Relaxed structures: Pnma Ca3SiO(110) on F-43m BeS(111)A

1 cell of Ca3SiO(110) on 8 of BeS(111)A, with [001] along [10-1]; the film is strained by +3.8% and +3.4% in the plane and −1.4% along its normal. The learned potential PET-MAD placed the film on the substrate, for up to three pairs of terminations. DFT then relaxed up to 6 Å on each side of the interface, with the rest of the substrate held and the rest of the film rigid, and the same atoms of each slab alone.

The interface (64 Be, 54 Ca, 18 O, 64 S and 18 Si atoms), relaxed in r2SCAN+rVV10:
218
Lattice="6.8798 0 0 0 11.9161 0 0 0 60.48" pbc="T T F"
Be 1.72 2.975 7.216
Be 5.16 8.934 7.216
S 1.72 1.044 7.683
S 5.16 0.992 7.655
S 0.045 3.944 7.676
S 3.393 3.945 7.677
S 1.72 6.95 7.655
S 5.16 7.002 7.683
S 3.485 9.902 7.676
S 6.833 9.902 7.677
Be 5.157 4.962 8.365
Be 1.717 10.921 8.365
Be 3.545 1.925 8.481
Be 6.775 1.925 8.482
Be 1.718 5.085 8.48
Be 0.105 7.883 8.481
Be 3.335 7.883 8.482
Be 5.158 11.043 8.48
S 5.161 4.962 10.475
S 1.721 10.92 10.475
S 0 1.985 10.562
S 3.441 1.986 10.562
S 1.721 4.966 10.561
S 0.001 7.944 10.562
S 3.439 7.943 10.562
S 5.161 10.924 10.561
Be 3.444 0.003 11.236
Be 6.877 0.002 11.236
Be 1.72 2.979 11.243
Be 5.16 2.973 11.237
Be 0.004 5.961 11.236
Be 3.437 5.96 11.236
Be 1.72 8.931 11.237
Be 5.16 8.937 11.243
S 0 0 13.332
S 3.44 0 13.332
S 1.72 2.979 13.332
S 5.16 2.979 13.332
S 0 5.958 13.332
S 3.44 5.958 13.332
S 1.72 8.937 13.332
S 5.16 8.937 13.332
Be 1.72 0.993 14.034
Be 5.16 0.993 14.034
Be 0 3.972 14.034
Be 3.44 3.972 14.034
Be 1.72 6.951 14.034
Be 5.16 6.951 14.034
Be 0 9.93 14.034
Be 3.44 9.93 14.034
S 1.72 0.993 16.141
S 5.16 0.993 16.141
S 0 3.972 16.141
S 3.44 3.972 16.141
S 1.72 6.951 16.141
S 5.16 6.951 16.141
S 0 9.93 16.141
S 3.44 9.93 16.141
Be 0 1.986 16.843
Be 3.44 1.986 16.843
Be 1.72 4.965 16.843
Be 5.16 4.965 16.843
Be 0 7.944 16.843
Be 3.44 7.944 16.843
Be 1.72 10.923 16.843
Be 5.16 10.923 16.843
S 0 1.986 18.949
S 3.44 1.986 18.949
S 1.72 4.965 18.949
S 5.16 4.965 18.949
S 0 7.944 18.949
S 3.44 7.944 18.949
S 1.72 10.923 18.949
S 5.16 10.923 18.949
Be 0 0 19.651
Be 3.44 0 19.651
Be 1.72 2.979 19.651
Be 5.16 2.979 19.651
Be 0 5.958 19.651
Be 3.44 5.958 19.651
Be 1.72 8.937 19.651
Be 5.16 8.937 19.651
S 0 0 21.758
S 3.44 0 21.758
S 1.72 2.979 21.758
S 5.16 2.979 21.758
S 0 5.958 21.758
S 3.44 5.958 21.758
S 1.72 8.937 21.758
S 5.16 8.937 21.758
Be 1.72 0.993 22.46
Be 5.16 0.993 22.46
Be 0 3.972 22.46
Be 3.44 3.972 22.46
Be 1.72 6.951 22.46
Be 5.16 6.951 22.46
Be 0 9.93 22.46
Be 3.44 9.93 22.46
S 1.764 0.994 24.53
S 5.131 0.99 24.546
S 6.875 3.991 24.531
S 3.427 3.976 24.56
S 1.719 6.953 24.582
S 5.156 6.955 24.59
S 0.004 9.933 24.588
S 3.443 9.929 24.602
Be 0.013 1.976 25.1
Be 3.445 2.032 25.314
Be 5.145 4.949 25.291
Be 1.712 4.963 25.299
Be 0.002 7.922 25.302
Be 3.432 7.919 25.31
Be 5.181 10.948 25.289
Be 1.709 10.964 25.268
S 0.036 1.843 27.084
S 5.023 4.908 27.341
S 1.733 4.929 27.383
S 1.697 11.012 27.443
S 3.46 1.995 27.518
S 3.408 7.916 27.496
S 0.012 7.986 27.451
Be 1.748 9.047 27.482
S 5.198 10.955 27.484
Be 5.119 8.972 27.625
Be 3.46 11.905 27.621
Be 5.491 2.963 27.896
Be 1.367 3.01 28.03
Be 6.776 4.808 28.189
Ca 0.02 0.426 29.428
Ca 1.562 6.708 29.666
Ca 3.654 3.764 29.816
Si 6.876 3.478 29.906
O 3.472 1.957 31.149
O 0.13 7.576 31.081
Ca 5.268 8.707 31.943
Ca 6.492 5.649 32.097
Ca 3.174 11.84 32.106
Si 3.305 5.823 32.186
Ca 5.322 2.326 32.282
Ca 1.82 2.895 32.286
Si 0.057 11.537 32.282
Ca 1.571 8.546 32.458
O 3.449 9.717 33.409
O 6.816 3.718 33.598
Ca 5.164 10.789 34.697
Ca 4.964 4.503 34.844
Ca 1.497 5.02 34.84
Ca 3.701 7.726 34.823
Si 3.391 1.694 34.884
Si 6.795 7.731 34.92
Ca 1.744 10.616 34.94
Ca 0.232 1.804 34.96
O 3.405 5.726 36.183
O 6.844 11.685 36.184
Ca 5.126 0.922 37.415
Ca 3.134 3.748 37.518
Si 6.848 3.722 37.5
Ca 5.235 6.489 37.535
Ca 1.794 6.95 37.498
Si 3.408 9.715 37.532
Ca 6.574 9.693 37.511
Ca 1.687 0.603 37.617
O 3.404 1.756 38.853
O 6.843 7.714 38.853
Ca 5.122 2.909 40.083
Ca 0.236 5.734 40.187
Si 3.405 5.711 40.17
Ca 5.014 8.478 40.204
Ca 1.573 8.938 40.166
Ca 3.676 11.68 40.18
Si 6.844 11.704 40.201
Ca 1.682 2.591 40.287
O 6.844 3.743 41.522
O 3.405 9.701 41.522
Ca 6.574 1.752 42.849
Ca 5.126 4.897 42.753
Si 6.848 7.697 42.838
Ca 1.794 10.925 42.836
Si 3.408 1.773 42.87
Ca 3.134 7.723 42.857
Ca 5.235 10.464 42.873
Ca 1.687 4.577 42.955
O 3.404 5.73 44.191
O 6.843 11.688 44.191
Ca 5.122 6.884 45.421
Ca 5.014 0.537 45.543
Ca 1.573 0.997 45.504
Ca 3.676 3.739 45.518
Si 6.844 3.763 45.539
Ca 0.236 9.709 45.525
Si 3.405 9.685 45.508
Ca 1.682 6.566 45.625
O 3.405 1.76 46.86
O 6.844 7.718 46.86
Ca 5.126 8.872 48.091
Si 0.006 11.629 48.094
Ca 5.378 2.416 48.151
Ca 1.893 3.08 48.191
Ca 6.548 5.72 48.162
Si 3.388 5.774 48.159
Ca 3.083 11.702 48.248
Ca 1.637 8.605 48.319
O 0.008 3.754 49.428
O 3.352 9.676 49.612
Ca 4.929 4.279 50.727
Ca 3.647 7.533 50.716
Si 6.714 7.846 50.724
Ca 5.22 10.857 50.661
Si 3.518 1.589 50.834
Ca 0.492 1.824 50.854
Ca 1.393 5.206 50.926
Ca 1.55 10.601 51.127
O 6.773 11.826 51.945
O 3.571 5.606 52.098
Ca 5.56 6.347 53.146
Si 6.773 3.757 53.196
Ca 5.568 1.096 53.283
Ca 2.937 3.767 53.313

The strained slab of Pnma Ca3SiO(110) alone (54 Ca, 18 O and 18 Si atoms), relaxed in r2SCAN+rVV10:
90
Lattice="6.8798 0 0 0 11.9161 0 0 0 38.4" pbc="T T F"
Ca 3.842 3.756 7.397
Ca 1.236 6.412 7.439
Ca 1.254 1.172 7.536
Si 0.038 3.758 7.478
O 3.227 1.9 8.61
O 0.039 7.597 8.779
Ca 5.245 8.801 9.604
Ca 5.402 2.321 9.761
Ca 6.335 5.694 9.867
Si 3.28 5.903 9.859
Ca 1.87 3.202 9.977
Si 0.115 11.586 9.956
Ca 3.179 11.896 10.008
Ca 1.569 8.566 10.078
O 3.454 9.749 11.105
O 6.792 3.748 11.275
Ca 5.196 10.787 12.398
Si 3.418 1.731 12.542
Ca 4.921 4.437 12.536
Ca 3.714 7.724 12.48
Ca 0.243 1.792 12.564
Ca 1.425 5.08 12.576
Si 6.809 7.795 12.608
Ca 1.737 10.562 12.662
O 3.4 5.752 13.862
O 6.839 11.71 13.862
Ca 5.121 0.948 15.094
Si 6.843 3.747 15.179
Ca 3.129 3.773 15.197
Ca 5.23 6.515 15.213
Ca 1.789 6.976 15.176
Si 3.403 9.74 15.21
Ca 6.569 9.719 15.189
Ca 1.681 0.628 15.296
O 3.398 1.781 16.532
O 6.838 7.739 16.532
Ca 5.117 2.935 17.762
Si 3.4 5.736 17.849
Ca 1.568 8.964 17.845
Ca 0.231 5.76 17.866
Ca 5.009 8.504 17.883
Ca 3.671 11.705 17.859
Si 6.84 11.729 17.88
Ca 1.677 2.617 17.965
O 6.839 3.768 19.2
O 3.4 9.726 19.2
Ca 5.121 4.922 20.432
Si 3.403 1.799 20.548
Ca 6.569 1.777 20.528
Ca 3.129 7.748 20.535
Si 6.843 7.722 20.517
Ca 1.789 10.95 20.514
Ca 1.681 4.603 20.634
Ca 5.23 10.49 20.551
O 3.398 5.756 21.87
O 6.838 11.714 21.87
Ca 5.117 6.91 23.1
Ca 5.009 0.562 23.221
Ca 1.568 1.022 23.183
Ca 3.671 3.764 23.197
Si 6.84 3.788 23.218
Ca 0.231 9.734 23.204
Si 3.4 9.711 23.187
Ca 1.677 6.591 23.304
O 3.4 1.785 24.538
O 6.839 7.743 24.538
Ca 5.373 2.441 25.829
Ca 6.543 5.745 25.841
Si 3.383 5.799 25.837
Ca 5.121 8.897 25.77
Si 0.001 11.655 25.773
Ca 1.889 3.105 25.87
Ca 3.078 11.727 25.927
Ca 1.632 8.63 25.997
O 0.004 3.779 27.107
O 3.347 9.702 27.29
Ca 5.215 10.882 28.34
Ca 4.924 4.304 28.406
Ca 3.642 7.559 28.395
Si 6.709 7.872 28.403
Si 3.513 1.615 28.513
Ca 0.487 1.85 28.532
Ca 1.387 5.231 28.605
Ca 1.545 10.627 28.806
O 6.768 11.852 29.623
O 3.565 5.631 29.777
Ca 5.555 6.372 30.825
Si 6.768 3.782 30.874
Ca 5.563 1.122 30.962
Ca 2.932 3.792 30.992

The interface (64 Be, 54 Ca, 18 O, 64 S and 18 Si atoms), relaxed in r2SCAN+rVV10:
218
Lattice="6.8798 0 0 0 11.9161 0 0 0 60.48" pbc="T T F"
Be 1.72 2.975 7.101
Be 5.16 8.934 7.101
S 5.16 0.992 7.539
S 1.72 6.95 7.539
S 1.72 1.044 7.568
S 0.045 3.944 7.561
S 3.393 3.945 7.561
S 5.16 7.002 7.568
S 3.485 9.902 7.561
S 6.833 9.902 7.561
Be 5.157 4.962 8.25
Be 1.717 10.921 8.25
Be 3.545 1.925 8.366
Be 6.775 1.925 8.366
Be 1.718 5.085 8.364
Be 0.105 7.883 8.366
Be 3.335 7.883 8.366
Be 5.158 11.043 8.364
S 0 1.985 10.446
S 3.441 1.986 10.446
S 1.721 4.966 10.445
S 5.161 4.962 10.359
S 0.001 7.944 10.446
S 3.439 7.943 10.446
S 1.721 10.92 10.359
S 5.161 10.924 10.445
Be 3.444 0.003 11.12
Be 6.877 0.002 11.12
Be 1.72 2.979 11.127
Be 5.16 2.973 11.121
Be 0.004 5.961 11.12
Be 3.437 5.96 11.12
Be 1.72 8.931 11.121
Be 5.16 8.937 11.127
S 0 0 13.216
S 3.44 0 13.216
S 1.72 2.979 13.216
S 5.16 2.979 13.216
S 0 5.958 13.216
S 3.44 5.958 13.216
S 1.72 8.937 13.216
S 5.16 8.937 13.216
Be 1.72 0.993 13.918
Be 5.16 0.993 13.918
Be 0 3.972 13.918
Be 3.44 3.972 13.918
Be 1.72 6.951 13.918
Be 5.16 6.951 13.918
Be 0 9.93 13.918
Be 3.44 9.93 13.918
S 1.72 0.993 16.025
S 5.16 0.993 16.025
S 0 3.972 16.025
S 3.44 3.972 16.025
S 1.72 6.951 16.025
S 5.16 6.951 16.025
S 0 9.93 16.025
S 3.44 9.93 16.025
Be 0 1.986 16.727
Be 3.44 1.986 16.727
Be 1.72 4.965 16.727
Be 5.16 4.965 16.727
Be 0 7.944 16.727
Be 3.44 7.944 16.727
Be 1.72 10.923 16.727
Be 5.16 10.923 16.727
S 0 1.986 18.833
S 3.44 1.986 18.833
S 1.72 4.965 18.833
S 5.16 4.965 18.833
S 0 7.944 18.833
S 3.44 7.944 18.833
S 1.72 10.923 18.833
S 5.16 10.923 18.833
Be 0 0 19.535
Be 3.44 0 19.535
Be 1.72 2.979 19.535
Be 5.16 2.979 19.535
Be 0 5.958 19.535
Be 3.44 5.958 19.535
Be 1.72 8.937 19.535
Be 5.16 8.937 19.535
S 0 0 21.642
S 3.44 0 21.642
S 1.72 2.979 21.642
S 5.16 2.979 21.642
S 0 5.958 21.642
S 3.44 5.958 21.642
S 1.72 8.937 21.642
S 5.16 8.937 21.642
Be 1.72 0.993 22.344
Be 5.16 0.993 22.344
Be 0 3.972 22.344
Be 3.44 3.972 22.344
Be 1.72 6.951 22.344
Be 5.16 6.951 22.344
Be 0 9.93 22.344
Be 3.44 9.93 22.344
S 1.758 0.978 24.41
S 5.151 0.98 24.431
S 3.447 3.977 24.44
S 6.876 3.977 24.41
S 1.725 6.958 24.457
S 5.168 6.951 24.487
S 0.01 9.927 24.478
S 3.456 9.928 24.492
Be 0.033 1.965 25.018
Be 3.438 2.007 25.116
Be 1.709 4.965 25.144
Be 5.17 4.962 25.19
Be 0.017 7.92 25.218
Be 3.44 7.917 25.197
Be 1.717 10.944 25.168
Be 5.197 10.938 25.198
S 0.067 1.89 27.026
S 1.754 4.926 27.18
S 3.448 1.959 27.317
Be 5.278 2.908 27.261
S 5.097 4.892 27.306
S 1.713 11.006 27.336
S 3.442 7.934 27.369
S 0.037 7.955 27.361
Be 1.751 9.031 27.437
S 5.253 10.963 27.402
Be 5.169 8.973 27.525
Be 3.496 11.853 27.486
Be 1.569 3.031 27.94
Be 0.018 4.646 28.16
Ca 0.18 0.515 29.442
Ca 2.02 6.454 29.545
Ca 4.269 3.664 29.866
Si 0.594 3.532 29.953
O 0.798 7.464 31.047
O 4.119 1.808 31.085
Ca 6.014 8.656 31.954
Ca 3.827 11.697 32.048
Ca 0.269 5.568 32.143
Ca 2.37 2.698 32.2
Si 3.996 5.675 32.194
Si 0.662 11.492 32.24
Ca 5.873 2.316 32.359
Ca 2.336 8.328 32.366
O 4.106 9.606 33.369
O 0.62 3.598 33.61
Ca 2.285 4.844 34.747
Ca 5.749 10.739 34.724
Ca 4.391 7.614 34.804
Ca 2.32 10.428 34.845
Si 4.056 1.599 34.885
Ca 0.91 1.681 34.947
Ca 5.745 4.444 34.926
Si 0.605 7.602 34.873
O 4.079 5.608 36.167
O 0.639 11.566 36.167
Ca 2.36 6.762 37.399
Ca 2.469 0.413 37.518
Ca 5.908 0.874 37.481
Si 0.642 3.638 37.515
Ca 3.809 3.617 37.495
Ca 0.368 9.588 37.502
Si 4.082 9.561 37.484
Ca 5.8 6.442 37.601
O 4.077 1.637 38.837
O 0.638 7.595 38.837
Ca 5.687 2.862 40.15
Ca 2.356 8.749 40.067
Ca 2.248 2.402 40.188
Ca 0.91 5.603 40.164
Si 4.079 5.628 40.185
Si 0.639 11.55 40.154
Ca 4.35 11.574 40.171
Ca 5.796 8.431 40.271
O 0.639 3.625 41.505
O 4.079 9.583 41.505
Ca 2.36 10.737 42.737
Ca 0.368 1.646 42.84
Si 4.082 1.62 42.822
Ca 5.908 4.848 42.819
Ca 3.809 7.591 42.833
Ca 2.469 4.388 42.856
Si 0.642 7.613 42.853
Ca 5.8 10.417 42.939
O 4.077 5.612 44.175
O 0.638 11.57 44.175
Ca 2.356 0.808 45.405
Si 0.639 3.609 45.492
Ca 4.35 3.632 45.509
Ca 2.248 6.376 45.526
Ca 5.687 6.837 45.488
Ca 0.91 9.578 45.502
Si 4.079 9.602 45.523
Ca 5.796 0.489 45.609
O 4.079 1.641 46.844
O 0.639 7.599 46.843
Ca 2.36 2.795 48.075
Ca 0.296 5.601 48.123
Si 4.093 5.623 48.107
Si 0.684 11.582 48.132
Ca 5.899 8.789 48.177
Ca 3.76 11.564 48.21
Ca 5.826 2.447 48.319
Ca 2.447 8.391 48.256
O 0.647 3.644 49.424
O 4.071 9.572 49.626
Ca 2.353 4.843 50.485
Si 0.622 7.637 50.664
Ca 5.796 10.896 50.676
Si 4.19 1.634 50.836
Ca 1.117 1.725 50.879
Ca 4.356 7.477 50.918
Ca 2.132 10.457 51.05
Ca 5.858 4.515 51.061
O 0.531 11.721 51.962
O 3.715 5.582 52.131
Ca 1.669 6.372 53.14
Si 0.666 3.65 53.3
Ca 3.621 3.596 53.27
Ca 6.314 1.016 53.37

The strained slab of Pnma Ca3SiO(110) alone (54 Ca, 18 O and 18 Si atoms), relaxed in r2SCAN+rVV10:
90
Lattice="6.8798 0 0 0 11.9161 0 0 0 38.4" pbc="T T F"
Si 0.744 3.585 7.444
Ca 4.555 3.571 7.358
Ca 1.946 6.236 7.396
Ca 1.949 0.995 7.513
O 3.936 1.726 8.579
O 0.765 7.433 8.742
Ca 6.004 8.666 9.617
Ca 6.104 2.179 9.756
Ca 0.165 5.534 9.826
Si 3.999 5.726 9.823
Ca 2.579 3.028 9.932
Si 0.82 11.434 9.941
Ca 2.322 8.372 10.022
Ca 3.898 11.733 9.981
O 4.166 9.589 11.076
O 0.641 3.589 11.248
Ca 5.85 10.673 12.424
Ca 0.965 1.63 12.534
Si 4.154 1.588 12.524
Ca 2.193 4.899 12.495
Ca 4.44 7.57 12.457
Ca 5.694 4.315 12.552
Si 0.641 7.618 12.556
Ca 2.39 10.354 12.584
O 4.122 5.597 13.834
O 0.682 11.555 13.834
Ca 5.951 0.863 15.148
Ca 2.403 6.751 15.065
Ca 2.513 0.402 15.185
Si 0.685 3.627 15.182
Ca 3.852 3.606 15.161
Ca 0.412 9.577 15.169
Si 4.126 9.55 15.15
Ca 5.844 6.431 15.267
O 4.12 1.626 16.503
O 0.681 7.584 16.503
Ca 2.4 8.738 17.733
Ca 5.731 2.851 17.816
Ca 0.954 5.593 17.83
Si 0.682 11.539 17.82
Ca 4.394 11.563 17.837
Ca 2.291 2.391 17.855
Si 4.122 5.617 17.851
Ca 5.84 8.42 17.937
O 0.682 3.614 19.172
O 4.122 9.572 19.172
Ca 2.403 10.726 20.404
Ca 0.412 1.635 20.507
Si 4.126 1.609 20.488
Ca 2.513 4.377 20.523
Ca 5.951 4.838 20.486
Si 0.685 7.602 20.52
Ca 3.852 7.581 20.499
Ca 5.844 10.406 20.605
O 4.12 5.601 21.842
O 0.681 11.559 21.841
Ca 2.4 0.797 23.072
Si 0.682 3.598 23.159
Ca 4.394 3.622 23.176
Ca 2.291 6.365 23.193
Ca 5.731 6.826 23.154
Ca 0.954 9.567 23.168
Si 4.122 9.591 23.19
Ca 5.84 0.478 23.275
O 4.122 1.63 24.51
O 0.682 7.588 24.51
Ca 2.403 2.784 25.742
Ca 0.34 5.59 25.79
Si 4.136 5.612 25.773
Ca 5.942 8.778 25.843
Si 0.727 11.571 25.798
Ca 2.491 8.38 25.922
Ca 3.803 11.553 25.876
Ca 5.869 2.436 25.986
O 0.69 3.633 27.09
O 4.115 9.561 27.292
Ca 2.396 4.832 28.152
Si 0.665 7.626 28.33
Ca 5.84 10.885 28.343
Si 4.233 1.623 28.503
Ca 1.16 1.714 28.545
Ca 4.399 7.466 28.584
Ca 5.901 4.504 28.728
Ca 2.175 10.446 28.716
O 0.575 11.71 29.629
O 3.758 5.571 29.798
Ca 1.712 6.362 30.807
Ca 3.665 3.585 30.936
Ca 6.357 1.006 31.036
Si 0.709 3.639 30.966

The interface (64 Be, 54 Ca, 18 O, 64 S and 18 Si atoms), relaxed in r2SCAN+rVV10:
218
Lattice="6.8798 0 0 0 11.9161 0 0 0 60.48" pbc="T T F"
S 1.736 1 7.065
S 5.148 0.998 7.063
S 3.438 3.955 7.063
S 1.708 6.956 7.063
S 5.176 6.958 7.065
S 6.878 9.913 7.063
Be 3.443 1.986 7.844
Be 0.003 7.944 7.844
Be 0.001 1.561 7.907
Be 2.085 5.174 7.908
Be 4.793 5.174 7.905
Be 3.441 7.519 7.907
Be 1.353 11.132 7.905
Be 5.525 11.132 7.908
S -0.001 2.005 9.926
S 1.702 4.955 9.93
S 5.176 4.955 9.926
S 3.439 7.963 9.926
S 1.736 10.913 9.926
S 5.142 10.913 9.93
S 3.44 1.985 9.952
S 0 7.943 9.952
Be 0 -0.001 10.643
Be 3.438 0.021 10.636
Be 1.738 2.967 10.636
Be 5.141 2.969 10.635
Be 3.44 5.957 10.643
Be 6.878 5.979 10.636
Be 1.701 8.927 10.635
Be 5.178 8.925 10.636
S 0 0 12.733
S 3.44 0 12.733
S 1.72 2.979 12.733
S 5.16 2.979 12.733
S 0 5.958 12.733
S 3.44 5.958 12.733
S 1.72 8.937 12.733
S 5.16 8.937 12.733
Be 1.72 0.993 13.435
Be 5.16 0.993 13.435
Be 0 3.972 13.435
Be 3.44 3.972 13.435
Be 1.72 6.951 13.435
Be 5.16 6.951 13.435
Be 0 9.93 13.435
Be 3.44 9.93 13.435
S 1.72 0.993 15.542
S 5.16 0.993 15.542
S 0 3.972 15.542
S 3.44 3.972 15.542
S 1.72 6.951 15.542
S 5.16 6.951 15.542
S 0 9.93 15.542
S 3.44 9.93 15.542
Be 0 1.986 16.244
Be 3.44 1.986 16.244
Be 1.72 4.965 16.244
Be 5.16 4.965 16.244
Be 0 7.944 16.244
Be 3.44 7.944 16.244
Be 1.72 10.923 16.244
Be 5.16 10.923 16.244
S 0 1.986 18.35
S 3.44 1.986 18.35
S 1.72 4.965 18.35
S 5.16 4.965 18.35
S 0 7.944 18.35
S 3.44 7.944 18.35
S 1.72 10.923 18.35
S 5.16 10.923 18.35
Be 0 0 19.053
Be 3.44 0 19.053
Be 1.72 2.979 19.053
Be 5.16 2.979 19.053
Be 0 5.958 19.053
Be 3.44 5.958 19.053
Be 1.72 8.937 19.053
Be 5.16 8.937 19.053
S 0 0 21.159
S 3.44 0 21.159
S 1.72 2.979 21.159
S 5.16 2.979 21.159
S 0 5.958 21.159
S 3.44 5.958 21.159
S 1.72 8.937 21.159
S 5.16 8.937 21.159
Be 1.72 0.993 21.861
Be 5.16 0.993 21.861
Be 0 3.972 21.861
Be 3.44 3.972 21.861
Be 1.72 6.951 21.861
Be 5.16 6.951 21.861
Be 0 9.93 21.861
Be 3.44 9.93 21.861
S 5.154 6.965 23.94
S 1.717 1.017 23.998
S 5.154 1.002 24.001
S 0.006 3.938 23.975
S 3.406 3.954 23.955
S 1.696 6.942 23.972
S 0.003 9.924 23.985
S 3.465 9.943 23.957
Be 5.144 4.948 24.529
Be 3.421 7.947 24.597
Be 1.734 10.944 24.585
Be 1.701 4.948 24.709
Be 6.859 7.932 24.675
Be 5.188 10.948 24.685
Be 3.439 2.003 24.762
Be 6.865 1.961 24.783
S 5.105 4.976 26.538
S 3.412 7.942 26.714
S 1.785 10.928 26.677
S 1.705 4.941 26.828
S 6.854 1.923 26.944
S 3.456 2.038 26.942
S 6.855 7.89 26.923
S 5.237 10.948 26.886
Be 5.137 8.952 26.986
Be 3.496 0.046 27.106
Be 1.713 8.952 27.082
Be 3.491 5.948 27.423
Be 1.651 2.971 27.559
Be 5.219 3.202 27.623
Be 6.755 5.596 27.61
Be 0.201 11.777 27.763
S 4.023 6.14 29.389
Si 5.718 4.612 29.5
S 0.725 11.218 29.68
Ca 1.669 4.893 29.925
Ca 6.326 7.761 29.936
Ca 6.637 1.897 29.978
O 4.907 1.102 31.144
O 1.232 6.908 31.081
Ca 2.93 0.172 31.572
Ca 3.33 6.362 32.234
Ca 4.612 2.945 32.319
Ca 1.352 8.863 32.329
Ca 6.227 11.691 32.341
Si 1.487 3.019 32.357
Si 5.028 8.853 32.405
Ca 6.814 5.732 32.521
O 1.455 10.934 33.423
O 4.855 4.995 33.596
Ca 3.325 9.988 34.702
Ca 1.675 1.034 34.755
Ca 2.979 4.25 34.892
Si 1.478 7.025 34.943
Si 4.916 0.974 34.989
Ca 6.394 3.723 34.999
Ca 5.087 6.982 34.968
Ca 6.741 10.037 35.065
O 1.46 3.004 36.246
O 4.899 8.962 36.246
Ca 3.181 7.809 37.478
Ca 6.729 1.78 37.56
Ca 3.29 2.241 37.597
Ca 1.189 4.983 37.581
Si 4.903 5.009 37.563
Si 1.463 10.932 37.594
Ca 4.63 10.954 37.574
Ca 6.621 8.128 37.68
O 4.898 1.017 38.916
O 1.459 6.975 38.916
Ca 3.177 5.821 40.146
Si 1.46 3.02 40.233
Ca 1.731 8.967 40.243
Ca 6.508 11.708 40.229
Ca 3.069 0.252 40.267
Ca 5.171 2.996 40.25
Ca 6.617 6.14 40.35
Si 4.9 8.943 40.264
O 4.899 4.988 41.584
O 1.46 10.946 41.584
Ca 3.181 3.834 42.816
Ca 1.189 1.008 42.919
Si 4.903 1.034 42.901
Si 1.463 6.957 42.933
Ca 4.63 6.979 42.912
Ca 6.729 9.722 42.898
Ca 3.29 10.183 42.935
Ca 6.621 4.153 43.018
O 1.459 3 44.254
O 4.898 8.959 44.254
Ca 3.177 1.847 45.484
Ca 1.731 4.992 45.581
Si 4.9 4.968 45.602
Ca 6.508 7.734 45.567
Ca 3.069 8.194 45.606
Ca 5.171 10.938 45.588
Si 1.46 10.962 45.571
Ca 6.617 2.165 45.688
O 4.899 1.013 46.923
O 1.46 6.971 46.922
Si 1.443 2.957 48.221
Ca 4.603 3.011 48.225
Ca 3.433 6.315 48.214
Si 4.941 9.018 48.157
Ca 3.181 11.775 48.154
Ca 6.828 5.651 48.254
Ca 1.138 8.945 48.311
Ca 6.572 0.126 48.381
O 4.943 4.977 49.491
O 1.407 10.97 49.675
Ca 3.275 9.79 50.724
Si 4.77 0.884 50.787
Ca 1.702 1.197 50.779
Ca 2.984 4.452 50.79
Ca 5.427 6.906 50.917
Si 1.573 7.142 50.897
Ca 6.327 3.525 50.989
Ca 6.485 10.045 51.19
O 4.828 8.82 52.008
O 1.626 3.125 52.161
Ca 3.615 2.384 53.209
Si 4.829 4.974 53.259
Ca 3.623 7.634 53.346
Ca 0.992 4.964 53.376
